Relaxed surfaces of Ge5TeSe4 (R3m)

Miller indices refer to the conventional cell with roughly a = 4.0 Å, c = 51.8 Å. A slab's termination, or an adsorbate's site, needn't be the most stable one. Unless it was free, the lattice is the bulk crystal's, which may come from another functional.

A (1 0 -1 10) slab (20 Ge, 16 Se and 4 Te atoms), relaxed in r2SCAN+rVV10 with the first 20 atoms held:
40
Lattice="3.9705 0 0 0 20.8318 0 0 0 23.234" pbc="T T F"
Ge 1.985 19.591 10.001
Ge 1.985 2.85 10.051
Ge 1.985 6.958 10.089
Ge 1.985 11.062 10.131
Se 0 0.482 10.238
Ge 1.985 15.181 10.162
Se 0 4.581 10.283
Se 0 8.691 10.32
Te 0 17.109 10.264
Se 0 12.795 10.361
Ge 0 0.651 12.873
Ge 0 4.742 12.922
Ge 0 8.85 12.961
Ge 0 12.954 13.002
Ge 0 17.073 13.033
Se 1.985 2.374 13.11
Te 1.985 19.001 13.135
Se 1.985 6.473 13.155
Se 1.985 10.583 13.192
Se 1.985 14.687 13.233
Te 1.985 14.929 7.367
Se 1.985 19.218 7.4
Se 1.985 2.501 7.477
Se 1.985 6.612 7.516
Ge 0 17.55 7.49
Ge 0 0.838 7.594
Se 1.985 10.687 7.551
Ge 0 4.952 7.651
Ge 0 9.034 7.689
Ge 0 13.068 7.702
Se 0 4.419 15.617
Se 0 8.488 15.645
Ge 1.985 2.789 15.655
Ge 1.985 6.848 15.712
Ge 1.985 10.956 15.75
Se 0 12.6 15.682
Se 0 16.74 15.699
Ge 1.985 15.087 15.78
Te 0 0.303 15.893
Ge 1.985 19.281 15.885

A (11-20) slab (30 Ge, 24 Se and 6 Te atoms), relaxed in r2SCAN+rVV10:
60
Lattice="6.8772 0 0 2.2924 17.395 0 0 0 24.1864" pbc="T T F"
Te 2.234 1.596 6.847
Ge 2.397 17.325 7.138
Ge 4.752 3.756 7.213
Se 6.774 5.187 7.159
Se 4.489 8.568 7.244
Ge 7.068 10.532 7.25
Se 2.202 11.966 7.238
Ge 4.743 13.954 7.226
Se 6.772 15.358 7.174
Ge 2.479 7.119 7.26
Ge 1.242 3.615 8.679
Ge 5.719 17.388 8.748
Ge 8.075 13.951 8.847
Se 3.329 15.495 8.826
Te 5.683 1.62 8.937
Se 3.375 5.157 8.88
Ge 5.811 7.072 8.86
Se 7.951 8.586 8.892
Ge 3.517 10.502 8.87
Se 5.653 12.021 8.865
Te 2.222 1.623 11.065
Ge 0.024 0.001 11.246
Se 6.782 5.157 11.199
Se 6.755 15.418 11.219
Ge 4.676 3.729 11.315
Ge 2.366 7.125 11.281
Se 4.46 8.581 11.254
Ge 6.923 10.57 11.261
Se 2.14 12.027 11.261
Ge 4.645 13.983 11.27
Ge 3.463 0.001 12.94
Ge 1.238 3.729 12.871
Ge 5.804 7.125 12.905
Se 7.898 8.581 12.932
Ge 3.484 10.57 12.925
Se 5.578 12.027 12.925
Ge 8.084 13.983 12.916
Se 3.343 5.157 12.987
Se 3.316 15.418 12.967
Te 5.66 1.623 13.121
Te 2.244 1.62 15.249
Se 6.814 5.157 15.306
Ge 2.373 7.072 15.326
Se 4.513 8.586 15.295
Ge 6.956 10.502 15.317
Se 2.214 12.021 15.322
Ge 4.636 13.951 15.339
Se 6.768 15.495 15.36
Ge 9.158 17.388 15.438
Ge 4.68 3.615 15.507
Ge 5.917 7.119 16.926
Se 7.928 8.568 16.943
Ge 3.629 10.532 16.936
Se 5.64 11.966 16.948
Ge 1.314 3.756 16.973
Se 3.335 5.187 17.028
Ge 8.182 13.954 16.96
Se 3.333 15.358 17.012
Ge 5.836 17.325 17.048
Te 5.672 1.596 17.339

A (10-17) slab (40 Ge, 32 Se and 8 Te atoms), relaxed in r2SCAN+rVV10 with the first 28 atoms held:
80
Lattice="7.9411 0 0 -1.9853 19.1563 0 0 0 26.7498" pbc="T T F"
Se 0 6.982 11.394
Se 3.971 6.982 11.394
Ge 1.985 9.355 11.562
Ge 5.956 9.355 11.562
Se 0 11.034 12.05
Se 3.971 11.034 12.05
Ge 1.985 13.423 12.21
Ge 5.956 13.423 12.21
Te 0 15.314 12.6
Te 3.971 15.314 12.6
Ge 1.985 17.807 12.713
Ge 5.956 17.807 12.713
Se 1.985 0.319 13.205
Se 5.956 0.319 13.205
Ge 0 2.688 13.375
Ge 3.971 2.688 13.375
Se 1.985 4.364 13.864
Se 5.956 4.364 13.864
Ge 0 6.744 14.029
Ge 3.971 6.744 14.029
Se 1.985 8.422 14.517
Se 5.956 8.422 14.517
Ge 0 10.795 14.685
Ge 3.971 10.795 14.685
Se 1.985 12.474 15.172
Se 5.956 12.474 15.172
Ge 0 14.863 15.333
Ge 3.971 14.863 15.333
Ge 1.986 18.868 7.473
Se 2.095 1.321 7.711
Se 5.848 1.315 7.707
Ge 3.958 3.348 8.04
Ge -0.002 3.763 8.129
Se 1.972 5.327 8.392
Se 5.976 5.34 8.392
Ge -0.005 7.63 8.835
Ge 3.971 7.67 8.859
Se 1.979 9.346 8.989
Se 5.96 9.336 8.988
Te 1.985 13.569 9.416
Te 5.953 13.592 9.405
Ge 0.004 11.679 9.463
Ge 3.965 11.679 9.462
Ge -0.06 16.148 9.895
Ge 4.022 16.145 9.896
Se 1.979 17.868 10.029
Se 5.952 17.827 10.058
Ge 1.977 1.117 10.217
Ge 5.962 1.116 10.209
Se -0.001 2.86 10.596
Se 3.971 2.863 10.628
Ge 2.005 5.203 10.941
Ge 5.937 5.204 10.935
Te 1.985 16.783 15.672
Te 5.956 16.808 15.694
Ge 1.952 0.104 16.049
Ge 5.996 0.105 16.045
Se 0.003 1.824 16.272
Se 3.974 1.847 16.308
Ge 2.096 4.201 16.568
Ge 5.847 4.2 16.565
Se 3.972 5.897 16.789
Se 0.001 5.793 16.86
Ge 1.992 8.405 17.119
Ge 5.949 8.406 17.119
Se 0.001 10.026 17.319
Se 3.97 10.027 17.325
Ge 1.983 12.499 17.751
Ge 5.957 12.495 17.751
Se -0.003 14.152 17.934
Se 3.973 14.15 17.932
Ge 1.986 16.61 18.443
Ge 5.955 16.649 18.452
Ge 3.978 1.75 18.821
Ge 0.002 1.815 18.898
Te 0.019 18.473 18.903
Te 3.95 18.475 18.904
Se 1.914 3.487 19.304
Se 6.027 3.483 19.304
Ge 0.001 5.224 19.299

A (10-14) slab (40 Ge, 32 Se and 8 Te atoms), relaxed in r2SCAN+rVV10 with the first 28 atoms held:
80
Lattice="7.9411 0 0 0 17.9891 0 0 0 27.61" pbc="T T F"
Ge 1.985 17.142 11.799
Ge 5.956 17.142 11.799
Se 1.985 7.934 11.856
Se 5.956 7.934 11.856
Ge 0 10.249 12.431
Ge 3.971 10.249 12.431
Te 0 0.948 12.512
Te 3.971 0.948 12.512
Ge 1.985 3.383 13.055
Ge 5.956 3.383 13.055
Se 1.985 11.817 13.203
Se 5.956 11.817 13.203
Se 0 4.941 13.83
Se 3.971 4.941 13.83
Ge 0 14.124 13.78
Ge 3.971 14.124 13.78
Ge 1.985 7.244 14.408
Ge 5.956 7.244 14.408
Se 1.985 15.693 14.552
Se 5.956 15.693 14.552
Ge 0 0.029 15.124
Ge 3.971 0.029 15.124
Se 0 8.81 15.181
Se 3.971 8.81 15.181
Te 1.985 1.824 15.837
Te 5.956 1.824 15.837
Ge 1.985 11.125 15.756
Ge 5.956 11.125 15.756
Se 0 3.179 7.325
Ge 0 11.985 7.529
Se 1.878 13.616 7.905
Se 6.063 13.616 7.905
Ge 1.738 4.949 8.009
Ge 6.203 4.949 8.009
Se 0 6.703 8.544
Ge 0 15.327 8.46
Se 3.971 7.112 8.672
Ge 3.971 16.015 8.686
Te 1.939 17.875 9.077
Te 6.002 17.875 9.077
Ge 2.173 8.957 9.41
Ge 5.768 8.957 9.41
Ge 0 2.389 9.733
Ge 3.971 1.683 9.765
Se 3.971 10.735 9.869
Se 0 10.923 9.914
Ge 1.956 13.083 10.432
Ge 5.985 13.083 10.432
Se 2 4.003 10.452
Se 5.941 4.003 10.452
Ge 3.971 6.252 11.025
Se 0 14.792 11.033
Se 3.971 14.851 10.974
Ge 0 6.131 11.177
Ge 3.971 4.227 16.394
Se 0 12.79 16.437
Se 3.971 12.767 16.356
Ge 0 4.226 16.667
Se 2.035 5.848 17.11
Se 5.906 5.848 17.11
Ge 1.865 15.1 17.235
Ge 6.076 15.1 17.235
Ge 0 8.352 17.787
Se 3.971 16.569 17.849
Ge 3.971 8.343 17.868
Se 0 16.759 17.892
Se 1.929 9.895 18.427
Se 6.012 9.895 18.427
Ge 1.925 1.147 18.507
Ge 6.016 1.147 18.507
Ge 0 12.038 18.857
Ge 3.971 12.183 18.93
Te 0 2.882 19.263
Te 3.971 2.999 19.386
Ge 2.271 5.292 19.601
Ge 5.67 5.292 19.601
Se 2.053 13.74 19.672
Se 5.888 13.74 19.672
Ge 3.971 15.4 20.098
Se 3.971 6.916 20.301
